Relaxed structures from a DFT study of an adlayer of dmpd on Ru(0001)

They can include metastable forms and reference structures, such as a clean host or a free molecule. Learned potentials proposed many of the starting structures, and made any amorphous part.

A slab (C42H66Ru100), relaxed in rev-vdW-DF2 with the first 50 atoms held:
208
Lattice="13.5531 0 0 -6.7765 11.7373 0 0 0 27.5" pbc="T T F"
Ru 0 1.565 6
Ru 2.711 1.565 6
Ru 5.421 1.565 6
Ru 8.132 1.565 6
Ru 10.842 1.565 6
Ru -1.355 3.912 6
Ru 1.355 3.912 6
Ru 4.066 3.912 6
Ru 6.777 3.912 6
Ru 9.487 3.912 6
Ru -2.711 6.26 6
Ru 0 6.26 6
Ru 2.711 6.26 6
Ru 5.421 6.26 6
Ru 8.132 6.26 6
Ru -4.066 8.607 6
Ru -1.355 8.607 6
Ru 1.355 8.607 6
Ru 4.066 8.607 6
Ru 6.776 8.607 6
Ru -5.421 10.955 6
Ru -2.711 10.955 6
Ru 0 10.955 6
Ru 2.711 10.955 6
Ru 5.421 10.955 6
Ru 1.355 0.782 8.138
Ru 4.066 0.782 8.138
Ru 6.777 0.782 8.138
Ru 9.487 0.782 8.138
Ru 12.198 0.782 8.138
Ru 0 3.13 8.138
Ru 2.711 3.13 8.138
Ru 5.421 3.13 8.138
Ru 8.132 3.13 8.138
Ru 10.843 3.13 8.138
Ru -1.355 5.477 8.138
Ru 1.355 5.477 8.138
Ru 4.066 5.477 8.138
Ru 6.777 5.477 8.138
Ru 9.487 5.477 8.138
Ru -2.711 7.825 8.138
Ru 0 7.825 8.138
Ru 2.711 7.825 8.138
Ru 5.421 7.825 8.138
Ru 8.132 7.825 8.138
Ru -4.066 10.172 8.138
Ru -1.355 10.172 8.138
Ru 1.355 10.172 8.138
Ru 4.066 10.172 8.138
Ru 6.777 10.172 8.138
Ru 6.789 8.598 10.249
Ru 5.419 1.536 10.277
Ru -0.002 1.585 10.264
Ru 2.717 1.565 10.255
Ru 8.128 1.556 10.257
Ru 10.834 1.571 10.265
Ru -1.344 3.909 10.266
Ru 1.348 3.908 10.269
Ru 4.064 3.92 10.279
Ru 6.786 3.917 10.275
Ru 9.492 3.932 10.267
Ru -2.711 6.255 10.259
Ru 0 6.254 10.258
Ru 2.709 6.252 10.259
Ru 5.419 6.258 10.268
Ru 8.147 6.276 10.274
Ru -4.083 8.604 10.271
Ru -1.344 8.602 10.284
Ru 1.355 8.597 10.276
Ru 4.058 8.607 10.273
Ru 2.72 10.948 10.27
Ru -5.411 10.967 10.276
Ru -2.697 10.958 10.28
Ru -0.007 10.953 10.308
Ru 5.41 10.957 10.269
Ru 1.36 0.775 12.299
Ru 9.483 0.79 12.323
Ru 12.195 0.815 12.329
Ru 2.716 3.134 12.338
Ru 5.434 3.131 12.301
Ru 8.169 3.182 12.345
Ru 10.836 3.191 12.309
Ru 1.408 5.444 12.334
Ru -1.374 5.458 12.335
Ru 9.479 5.469 12.32
Ru 2.716 7.784 12.333
Ru 5.411 7.859 12.304
Ru -4.072 10.183 12.319
Ru 1.356 10.17 12.324
Ru 6.779 10.174 12.324
Ru -0.037 3.075 12.391
Ru 4.137 5.447 12.376
Ru 6.756 5.465 12.351
Ru -2.757 7.833 12.399
Ru 8.069 7.88 12.423
Ru -1.355 10.153 12.355
Ru 4.029 10.18 12.379
Ru 4.008 0.755 12.531
Ru 6.812 0.757 12.486
Ru 0.046 7.821 12.479
C 8.067 1.793 14.084
C 1.341 6.83 14.114
C 6.782 8.759 14.106
H 6.368 9.881 14.08
H 12.314 1.099 14.231
C -0.431 1.929 14.23
C 3.149 1.91 14.232
H 5.633 2.817 14.226
H 8.055 2.947 14.229
H 6.377 6.014 14.242
C -1.131 6.855 14.234
H 5.79 8.182 14.204
C 5.614 1.678 14.278
H 3.278 3.049 14.263
C 5.378 5.468 14.279
H -1.149 5.713 14.319
H 1.347 5.685 14.268
H 4.607 6.285 14.31
C -2.548 8.917 14.279
H -1.617 9.536 14.37
H 2.396 9.987 14.446
H 0.483 1.382 14.536
H 9.013 1.436 14.532
C -2.429 7.489 14.494
C 3.416 10.448 14.48
H 3.284 11.545 14.48
C 6.899 1.111 14.627
H 2.263 7.225 14.584
C 0.122 7.468 14.613
C 4.311 1.16 14.666
H -3.409 9.415 14.729
H 2.241 1.616 14.763
H -5.163 10.558 14.898
H 10.151 5.648 15.066
H 10.743 2.314 15.227
H 1.206 3.619 15.217
H 9.1 7.087 15.163
C -0.806 2.872 15.316
H 7.49 4.504 15.328
C -3.43 6.724 15.315
H 3.922 7.976 15.393
C 5.358 4.719 15.549
C 7.34 8.782 15.493
C 7.133 0.125 15.74
H 0.967 9.146 15.702
H -2.248 10.985 15.743
H -0.282 10.98 15.671
H 1.403 11.529 15.734
C 11.461 2.944 15.767
H 3.316 5.106 15.79
C 0.222 8.352 15.828
C -5.437 10.023 15.824
C 4.055 10.077 15.769
C 4.101 0.249 15.852
C 0.374 3.579 15.933
H 3.028 0.14 16.041
H 11.587 0.273 15.98
C 6.707 4.285 16.069
H 6.317 7.049 16.052
H -0.738 8.805 16.104
H 0.146 4.609 16.234
C 3.85 8.667 16.249
H 6.753 3.215 16.306
C 4.193 4.643 16.264
H -3.195 6.813 16.394
C 7.006 7.822 16.403
H -4.526 9.818 16.396
H -6.06 10.706 16.428
C 4.697 11.046 16.486
H 6.947 0.604 16.719
H 9.033 2.572 16.713
H 0.545 7.728 16.684
H 2.847 8.532 16.686
H 4.544 0.702 16.755
H 0.737 3.049 16.831
C 10.884 3.611 16.923
H 6.977 4.833 16.983
H 4.585 8.353 16.993
H -1.514 5.437 17.177
C 9.617 3.3 17.28
H -0.467 1.129 17.495
C 3.933 4.149 17.607
H 5.252 2.429 17.729
H 2.045 5.14 17.724
C -1.892 4.59 17.77
C 7.347 7.68 17.81
H -4.145 8.358 17.923
C 5.21 11.072 17.851
H 5.771 6.273 18.148
C 12.796 0.36 18.213
H 9.141 3.751 18.152
H -1.024 4.111 18.247
C 2.772 4.492 18.217
C 4.919 3.276 18.346
C 8.457 8.464 18.467
H -5.333 9.538 18.511
H 5.823 3.833 18.635
H -2.536 4.995 18.563
C 6.618 6.82 18.566
H 5.277 9.092 18.765
H 3.696 9.887 18.843
C 4.781 10.066 18.89
H 13.161 0.463 19.236
H 2.535 4.151 19.226
H 4.461 2.876 19.26
H 8.611 8.109 19.495
H 6.824 6.686 19.63
H 5.027 10.434 19.895

A slab (C42H66Ru100), relaxed in rev-vdW-DF2 with the first 50 atoms held:
208
Lattice="13.5531 0 0 -6.7765 11.7373 0 0 0 27.5" pbc="T T F"
Ru 0 1.565 6
Ru 2.711 1.565 6
Ru 5.421 1.565 6
Ru 8.132 1.565 6
Ru 10.842 1.565 6
Ru -1.355 3.912 6
Ru 1.355 3.912 6
Ru 4.066 3.912 6
Ru 6.777 3.912 6
Ru 9.487 3.912 6
Ru -2.711 6.26 6
Ru 0 6.26 6
Ru 2.711 6.26 6
Ru 5.421 6.26 6
Ru 8.132 6.26 6
Ru -4.066 8.607 6
Ru -1.355 8.607 6
Ru 1.355 8.607 6
Ru 4.066 8.607 6
Ru 6.776 8.607 6
Ru -5.421 10.955 6
Ru -2.711 10.955 6
Ru 0 10.955 6
Ru 2.711 10.955 6
Ru 5.421 10.955 6
Ru 1.355 0.782 8.138
Ru 4.066 0.782 8.138
Ru 6.777 0.782 8.138
Ru 9.487 0.782 8.138
Ru 12.198 0.782 8.138
Ru 0 3.13 8.138
Ru 2.711 3.13 8.138
Ru 5.421 3.13 8.138
Ru 8.132 3.13 8.138
Ru 10.843 3.13 8.138
Ru -1.355 5.477 8.138
Ru 1.355 5.477 8.138
Ru 4.066 5.477 8.138
Ru 6.777 5.477 8.138
Ru 9.487 5.477 8.138
Ru -2.711 7.825 8.138
Ru 0 7.825 8.138
Ru 2.711 7.825 8.138
Ru 5.421 7.825 8.138
Ru 8.132 7.825 8.138
Ru -4.066 10.172 8.138
Ru -1.355 10.172 8.138
Ru 1.355 10.172 8.138
Ru 4.066 10.172 8.138
Ru 6.777 10.172 8.138
Ru 2.703 6.255 10.249
Ru -0.009 1.567 10.274
Ru 2.715 1.571 10.282
Ru 5.43 1.561 10.274
Ru 8.121 1.555 10.303
Ru 10.851 1.556 10.269
Ru -1.364 3.92 10.268
Ru 1.356 3.936 10.269
Ru 4.081 3.915 10.289
Ru 6.787 3.894 10.256
Ru 9.486 3.908 10.254
Ru -2.71 6.274 10.277
Ru 0.005 6.254 10.274
Ru 5.406 6.272 10.265
Ru 8.147 6.268 10.275
Ru -4.056 8.622 10.282
Ru -1.363 8.601 10.261
Ru 1.346 8.604 10.258
Ru 4.063 8.6 10.257
Ru 6.769 8.604 10.271
Ru -5.411 10.95 10.252
Ru -2.73 10.95 10.272
Ru 0.008 10.946 10.281
Ru 2.709 10.946 10.274
Ru 5.412 10.956 10.268
Ru 1.354 0.787 12.337
Ru 4.059 0.798 12.32
Ru 9.492 0.783 12.325
Ru 2.725 3.111 12.307
Ru 10.835 3.132 12.314
Ru 0.005 3.164 12.334
Ru -1.374 5.53 12.321
Ru 6.766 5.482 12.287
Ru -2.727 7.811 12.327
Ru -0.027 7.808 12.335
Ru 2.76 7.801 12.328
Ru 4.067 10.134 12.333
Ru 6.757 10.209 12.3
Ru 6.766 0.762 12.351
Ru 12.152 0.801 12.382
Ru 5.401 3.138 12.433
Ru 1.317 5.427 12.385
Ru 4.057 5.456 12.366
Ru 9.51 5.51 12.352
Ru 5.486 7.798 12.382
Ru 8.109 7.824 12.354
Ru -4.132 10.229 12.423
Ru -1.404 10.177 12.401
Ru 8.159 3.093 12.451
Ru 1.394 10.168 12.463
H 0.948 0.491 14.098
C 9.154 4.121 14.136
C 2.703 9.179 14.106
C -5.416 11.109 14.125
H 0.119 3.479 14.241
C 6.671 4.132 14.202
H 6.819 5.278 14.153
H 9.157 5.266 14.242
H 7.768 8.348 14.223
C 0.229 9.209 14.229
H 7.152 10.535 14.219
C 0.839 4.386 14.257
C 6.702 7.937 14.306
H 2.711 8.033 14.259
H 0.211 8.066 14.311
H 6.047 8.835 14.348
C -1.193 11.269 14.283
H 6.511 0.153 14.38
H 10.432 0.748 14.427
C 11.466 1.187 14.435
H 11.349 2.292 14.448
C 4.338 4.932 14.424
C -1.069 9.84 14.494
C 7.921 3.47 14.568
H 10.047 3.731 14.642
C 5.312 3.821 14.578
H 1.796 3.932 14.58
H 3.621 9.569 14.584
C 1.483 9.817 14.603
H 4.72 0.021 14.735
H 4.698 5.889 14.834
H 2.964 1.156 14.884
H 3.396 4.674 14.914
H -2.029 7.994 15.08
H -1.603 4.569 15.191
H 2.221 6.322 15.244
H -3.089 9.428 15.176
C 0.348 5.285 15.341
C -2.062 9.072 15.324
H 5.169 10.457 15.278
H 8.741 6.812 15.389
C -4.848 11.131 15.508
H 7.361 1.627 15.599
H 5.39 1.85 15.563
C 6.64 7.233 15.601
H 2.284 11.549 15.649
C 12.121 0.798 15.716
H 9.073 2.076 15.721
C 8.049 2.471 15.69
C 4.989 2.858 15.695
C 2.698 0.638 15.82
H 3.902 2.786 15.804
C -0.947 5.233 15.769
C 1.585 10.719 15.806
H 4.675 7.896 15.869
H -0.672 2.726 15.965
C 1.435 6.111 15.981
C 7.928 6.635 16.108
H 7.689 9.4 16.096
H 0.614 11.129 16.108
C 5.167 11.112 16.163
H 7.866 5.553 16.291
C 5.486 7.32 16.335
H 3.611 0.458 16.396
H 2.069 1.329 16.41
C -0.776 1.747 16.442
H 1.074 7.068 16.372
H -1.822 9.173 16.4
C -5.174 10.179 16.429
H 10.18 4.655 16.637
H 7.853 2.96 16.663
H 5.377 3.255 16.653
H 1.966 10.12 16.655
H 4.205 10.96 16.677
H 1.918 5.572 16.815
H 5.963 10.773 16.831
C -1.589 5.786 16.954
H 8.238 7.106 17.052
C -2.837 5.368 17.265
H -0.574 7.658 17.417
H 0.897 3.509 17.46
C 5.137 6.811 17.65
H 3.313 7.92 17.699
C -0.234 1.73 17.797
H 6.248 4.957 17.755
C -4.814 10.054 17.834
C -0.888 6.725 17.907
H -2.75 10.732 17.909
C 0.602 2.731 18.167
H 10.209 5.713 18.167
C 3.972 7.215 18.212
H 7.161 8.662 18.21
H 0.013 6.261 18.337
C 6.014 5.828 18.385
H 2.848 0.179 18.509
C -3.693 10.842 18.467
C 8.017 9.208 18.61
H 6.974 6.273 18.685
H -1.563 6.991 18.732
H 6.594 11.465 18.661
H 11.803 0.544 18.783
C 12.891 0.705 18.817
H 0.991 2.802 19.184
H 3.654 6.858 19.192
H 5.508 5.47 19.291
H -3.522 10.493 19.494
H 8.236 9.086 19.673
H -0.395 1.044 19.827

A slab (C42H66Ru100), relaxed in rev-vdW-DF2 with the first 50 atoms held:
208
Lattice="13.5531 0 0 -6.7765 11.7373 0 0 0 27.5" pbc="T T F"
Ru 0 1.565 6
Ru 2.711 1.565 6
Ru 5.421 1.565 6
Ru 8.132 1.565 6
Ru 10.842 1.565 6
Ru -1.355 3.912 6
Ru 1.355 3.912 6
Ru 4.066 3.912 6
Ru 6.777 3.912 6
Ru 9.487 3.912 6
Ru -2.711 6.26 6
Ru 0 6.26 6
Ru 2.711 6.26 6
Ru 5.421 6.26 6
Ru 8.132 6.26 6
Ru -4.066 8.607 6
Ru -1.355 8.607 6
Ru 1.355 8.607 6
Ru 4.066 8.607 6
Ru 6.776 8.607 6
Ru -5.421 10.955 6
Ru -2.711 10.955 6
Ru 0 10.955 6
Ru 2.711 10.955 6
Ru 5.421 10.955 6
Ru 1.355 0.782 8.138
Ru 4.066 0.782 8.138
Ru 6.777 0.782 8.138
Ru 9.487 0.782 8.138
Ru 12.198 0.782 8.138
Ru 0 3.13 8.138
Ru 2.711 3.13 8.138
Ru 5.421 3.13 8.138
Ru 8.132 3.13 8.138
Ru 10.843 3.13 8.138
Ru -1.355 5.477 8.138
Ru 1.355 5.477 8.138
Ru 4.066 5.477 8.138
Ru 6.777 5.477 8.138
Ru 9.487 5.477 8.138
Ru -2.711 7.825 8.138
Ru 0 7.825 8.138
Ru 2.711 7.825 8.138
Ru 5.421 7.825 8.138
Ru 8.132 7.825 8.138
Ru -4.066 10.172 8.138
Ru -1.355 10.172 8.138
Ru 1.355 10.172 8.138
Ru 4.066 10.172 8.138
Ru 6.777 10.172 8.138
Ru 6.789 8.598 10.249
Ru 5.419 1.536 10.276
Ru -0.002 1.585 10.264
Ru 2.717 1.565 10.255
Ru 8.128 1.556 10.257
Ru 10.834 1.571 10.265
Ru -1.344 3.909 10.266
Ru 1.348 3.908 10.268
Ru 4.064 3.921 10.279
Ru 6.786 3.916 10.275
Ru 9.492 3.932 10.268
Ru -2.711 6.255 10.259
Ru 0 6.254 10.257
Ru 2.71 6.252 10.258
Ru 5.418 6.258 10.269
Ru 8.147 6.276 10.276
Ru -4.083 8.604 10.271
Ru -1.344 8.603 10.283
Ru 1.355 8.598 10.276
Ru 4.058 8.607 10.273
Ru 2.72 10.948 10.27
Ru -5.411 10.967 10.276
Ru -2.697 10.958 10.279
Ru -0.007 10.953 10.308
Ru 5.41 10.957 10.269
Ru 1.36 0.775 12.299
Ru 9.483 0.79 12.323
Ru 12.195 0.815 12.329
Ru 2.716 3.134 12.338
Ru 5.434 3.129 12.301
Ru 8.17 3.183 12.346
Ru 10.837 3.191 12.309
Ru 1.409 5.444 12.334
Ru -1.373 5.458 12.335
Ru 6.757 5.468 12.349
Ru 9.479 5.469 12.32
Ru 2.717 7.784 12.333
Ru 5.411 7.859 12.304
Ru -4.072 10.183 12.319
Ru 1.357 10.17 12.324
Ru 6.78 10.174 12.324
Ru -0.037 3.075 12.391
Ru 4.138 5.445 12.378
Ru -2.756 7.833 12.398
Ru 8.069 7.88 12.423
Ru -1.354 10.154 12.355
Ru 4.029 10.181 12.38
Ru 4.008 0.756 12.531
Ru 6.813 0.757 12.487
Ru 0.046 7.821 12.478
C 8.068 1.799 14.083
C 1.34 6.833 14.113
C 6.785 8.76 14.107
H 6.369 9.881 14.08
H 12.315 1.097 14.232
C -0.431 1.928 14.23
C 3.149 1.912 14.232
H 5.635 2.82 14.22
H 8.055 2.954 14.228
H 6.377 5.973 14.245
C -1.132 6.859 14.233
H 5.795 8.18 14.204
C 5.616 1.68 14.274
H 3.277 3.051 14.263
C 5.35 5.479 14.286
H -1.15 5.716 14.32
H 1.346 5.687 14.268
H 4.626 6.332 14.324
C -2.549 8.921 14.277
H -1.618 9.54 14.369
H 2.394 9.995 14.445
H 0.483 1.383 14.538
H 9.014 1.443 14.533
C -2.429 7.493 14.494
C 3.414 10.455 14.478
H 3.283 11.553 14.477
C 6.901 1.117 14.627
H 2.262 7.229 14.581
C 0.121 7.472 14.611
C 4.313 1.163 14.665
H -3.41 9.418 14.726
H 2.242 1.616 14.763
H -5.166 10.563 14.902
H 10.149 5.652 15.063
H 10.739 2.323 15.215
H 1.208 3.614 15.221
H 9.099 7.092 15.162
C -0.807 2.874 15.312
C -3.431 6.728 15.314
H 7.423 4.44 15.351
H 3.911 7.986 15.391
C 7.342 8.783 15.494
C 5.3 4.731 15.558
C 7.137 0.138 15.746
H 0.967 9.153 15.695
H -2.247 10.985 15.737
H -0.278 10.992 15.684
H 1.406 11.541 15.741
C 11.457 2.952 15.758
H 3.269 5.183 15.776
C 0.222 8.359 15.824
C -5.437 10.025 15.827
C 4.052 10.085 15.768
C 4.106 0.25 15.85
C 0.37 3.583 15.931
H 3.033 0.143 16.044
H 11.581 0.283 15.98
C 6.631 4.26 16.091
H 6.322 7.048 16.051
H -0.738 8.811 16.099
H 0.143 4.616 16.219
C 3.847 8.675 16.248
C 4.127 4.698 16.263
H 6.641 3.194 16.352
H -3.196 6.816 16.392
C 7.008 7.822 16.403
H -4.525 9.82 16.397
H -6.061 10.705 16.435
C 4.692 11.055 16.485
H 6.952 0.623 16.722
H 9.01 2.62 16.675
H 0.546 7.738 16.682
H 2.848 8.542 16.693
H 4.555 0.699 16.752
H 0.726 3.062 16.837
C 10.877 3.628 16.907
H 6.916 4.818 16.995
H 4.588 8.359 16.986
C 9.6 3.337 17.249
H -1.507 5.442 17.176
H -0.477 1.141 17.497
C 3.84 4.231 17.61
H 1.99 5.295 17.699
H 5.077 2.457 17.765
C -1.894 4.595 17.762
C 7.347 7.681 17.811
H -4.143 8.355 17.922
C 5.205 11.081 17.851
H 9.122 3.796 18.116
C 12.789 0.37 18.214
H -1.031 4.106 18.239
C 2.69 4.629 18.207
H 5.763 6.284 18.152
C 4.786 3.33 18.366
C 8.459 8.462 18.467
H -5.328 9.537 18.513
H 5.715 3.85 18.645
H -2.538 5 18.556
C 6.614 6.827 18.569
H 5.277 9.099 18.76
H 3.694 9.891 18.842
C 4.779 10.071 18.887
H 13.154 0.472 19.237
H 2.433 4.314 19.219
H 4.311 2.969 19.288
H 8.614 8.106 19.495
H 6.818 6.693 19.632
H 5.026 10.438 19.893

A slab (C49H77Ru100), relaxed in rev-vdW-DF2 with the first 50 atoms held:
226
Lattice="13.5531 0 0 -6.7765 11.7373 0 0 0 27.5" pbc="T T F"
Ru 0 1.565 6
Ru 2.711 1.565 6
Ru 5.421 1.565 6
Ru 8.132 1.565 6
Ru 10.842 1.565 6
Ru -1.355 3.912 6
Ru 1.355 3.912 6
Ru 4.066 3.912 6
Ru 6.777 3.912 6
Ru 9.487 3.912 6
Ru -2.711 6.26 6
Ru 0 6.26 6
Ru 2.711 6.26 6
Ru 5.421 6.26 6
Ru 8.132 6.26 6
Ru -4.066 8.607 6
Ru -1.355 8.607 6
Ru 1.355 8.607 6
Ru 4.066 8.607 6
Ru 6.776 8.607 6
Ru -5.421 10.955 6
Ru -2.711 10.955 6
Ru 0 10.955 6
Ru 2.711 10.955 6
Ru 5.421 10.955 6
Ru 1.355 0.782 8.138
Ru 4.066 0.782 8.138
Ru 6.777 0.782 8.138
Ru 9.487 0.782 8.138
Ru 12.198 0.782 8.138
Ru 0 3.13 8.138
Ru 2.711 3.13 8.138
Ru 5.421 3.13 8.138
Ru 8.132 3.13 8.138
Ru 10.843 3.13 8.138
Ru -1.355 5.477 8.138
Ru 1.355 5.477 8.138
Ru 4.066 5.477 8.138
Ru 6.777 5.477 8.138
Ru 9.487 5.477 8.138
Ru -2.711 7.825 8.138
Ru 0 7.825 8.138
Ru 2.711 7.825 8.138
Ru 5.421 7.825 8.138
Ru 8.132 7.825 8.138
Ru -4.066 10.172 8.138
Ru -1.355 10.172 8.138
Ru 1.355 10.172 8.138
Ru 4.066 10.172 8.138
Ru 6.777 10.172 8.138
Ru 10.862 1.546 10.258
Ru 0 1.55 10.261
Ru 2.72 1.578 10.278
Ru 5.429 1.578 10.269
Ru 8.14 1.569 10.285
Ru -1.348 3.917 10.253
Ru 1.36 3.92 10.253
Ru 4.068 3.909 10.257
Ru 6.778 3.878 10.27
Ru 9.481 3.906 10.259
Ru 2.691 6.243 10.286
Ru -2.704 6.27 10.265
Ru 0.018 6.266 10.277
Ru 5.411 6.267 10.279
Ru 8.131 6.264 10.261
Ru -4.062 8.62 10.297
Ru -1.364 8.616 10.269
Ru 1.355 8.609 10.26
Ru 4.062 8.598 10.255
Ru 6.764 8.603 10.274
Ru -5.4 10.944 10.255
Ru -2.72 10.943 10.276
Ru 5.415 10.941 10.258
Ru -0.004 10.952 10.281
Ru 2.722 10.955 10.257
Ru 1.367 0.77 12.329
Ru 4.065 0.811 12.315
Ru 6.77 0.788 12.33
Ru 9.519 0.778 12.315
Ru 0.014 3.127 12.309
Ru 2.72 3.119 12.317
Ru 10.849 3.111 12.291
Ru -1.352 5.498 12.32
Ru 4.056 5.485 12.341
Ru 6.774 5.468 12.296
Ru 9.493 5.502 12.309
Ru 0.032 7.844 12.322
Ru 2.763 7.814 12.325
Ru 8.097 7.814 12.332
Ru 6.767 10.198 12.302
Ru 12.181 0.791 12.355
Ru -2.744 7.796 12.376
Ru 5.488 7.787 12.395
Ru 4.037 10.093 12.36
Ru -4.119 10.223 12.426
Ru 1.377 10.191 12.384
Ru 5.363 3.122 12.534
Ru 8.178 3.1 12.471
Ru 1.294 5.456 12.502
Ru -1.401 10.207 12.464
H -1.938 8.111 13.957
H 1.014 0.413 14.098
C 9.271 4.216 14.12
C -5.344 11.035 14.111
C -0.961 11.541 14.133
H 6.788 0.45 14.18
H 0.116 3.262 14.217
C 6.823 4.045 14.245
C 0.876 4.135 14.206
C 4.37 4.258 14.204
H 6.832 5.195 14.187
H 9.16 5.363 14.179
C 2.924 9.115 14.172
C 0.434 9.436 14.222
H 7.225 10.449 14.204
H 10.378 0.842 14.274
C 11.415 1.309 14.297
H 11.252 2.416 14.295
H 4.466 5.408 14.259
H 2.713 7.982 14.262
H 7.666 8.086 14.288
H 0.319 8.306 14.298
C 6.555 7.839 14.356
C -1.202 5.457 14.463
H 6.059 8.823 14.471
H 5.013 0.345 14.648
C 8.116 3.507 14.621
H 10.195 3.93 14.629
C 0.28 5.39 14.611
C -2.675 7.476 14.62
C 1.752 9.911 14.558
C -0.789 10.175 14.59
C 5.538 3.543 14.682
H 3.46 3.944 14.72
H -1.582 4.442 14.687
H 1.729 3.779 14.793
H 3.802 9.278 14.809
H 2.99 1.125 14.947
C -2.086 6.4 15.213
H -3.367 8.097 15.195
H 4.877 10.66 15.221
H 8.43 6.429 15.466
C -4.774 11.04 15.495
C 11.99 0.989 15.632
H 2.072 6.153 15.584
C 6.38 7.061 15.616
H 2.708 11.596 15.579
H 7.755 1.654 15.719
C 0.98 6.15 15.712
H 4.391 7.663 15.726
C 1.91 10.861 15.716
H 9.414 2.263 15.798
C 8.357 2.562 15.768
H 0.634 7.19 15.812
C 2.702 0.58 15.863
H 5.828 1.705 15.872
C 5.341 2.684 15.905
C -1.448 9.815 15.903
H -2.533 9.978 15.896
H 0.981 11.392 15.945
H 7.835 9.249 16.006
C 5.294 11.281 16.021
H 4.271 2.526 16.072
H -1.444 3.021 16.141
C 7.625 6.447 16.21
H -1.253 8.778 16.202
H 6.331 10.959 16.179
C 5.182 7.133 16.266
H 2.018 1.235 16.438
C -5.084 10.054 16.389
H 3.596 0.42 16.475
C 12.287 1.999 16.502
H 7.474 5.427 16.584
C -2.439 6.033 16.629
H 2.174 10.264 16.611
H 8.133 3.064 16.728
H 10.628 5.041 16.683
H 0.758 5.649 16.675
H -1.01 10.464 16.686
H 5.73 3.212 16.793
H 4.762 11.087 16.969
H -3.106 6.773 17.092
H 7.999 7.051 17.052
H -1.529 5.957 17.25
H 3.027 7.984 17.496
C 4.793 6.788 17.625
H 3.101 3.882 17.732
C -4.861 9.96 17.83
C -0.886 1.936 17.911
H 0.046 0.001 18.019
H 5.818 4.925 18.042
C 3.65 7.33 18.113
H 7.054 8.61 18.078
H -2.827 10.691 18.114
H -0.718 4.053 18.322
C -0.274 0.904 18.529
C 5.623 5.899 18.517
C 7.879 9.148 18.548
H 2.679 0.111 18.559
H 11.218 3.385 18.611
H 1.731 5.463 18.555
C -3.827 10.78 18.561
H 3.564 2.37 18.726
C -1.257 3.169 18.698
C 3.011 3.308 18.657
H 6.6 6.345 18.752
H 0.383 7.276 18.884
H 3.321 7.149 19.136
C 1.559 5.003 19.533
H 5.094 5.708 19.459
H -0.054 0.96 19.598
H 7.975 9.065 19.631
H -3.763 10.454 19.608
C 2.246 3.771 19.7
H -1.011 3.055 19.762
C 0.146 6.917 19.888
C 0.691 5.751 20.373
H -0.528 7.525 20.491
H 2.768 2.023 20.844
C 2.176 2.94 20.961
H 1.144 2.647 21.2
H 2.569 3.487 21.831
H -0.194 4.354 21.785
C 0.327 5.322 21.776
H -0.336 6.064 22.241
H 1.216 5.217 22.414
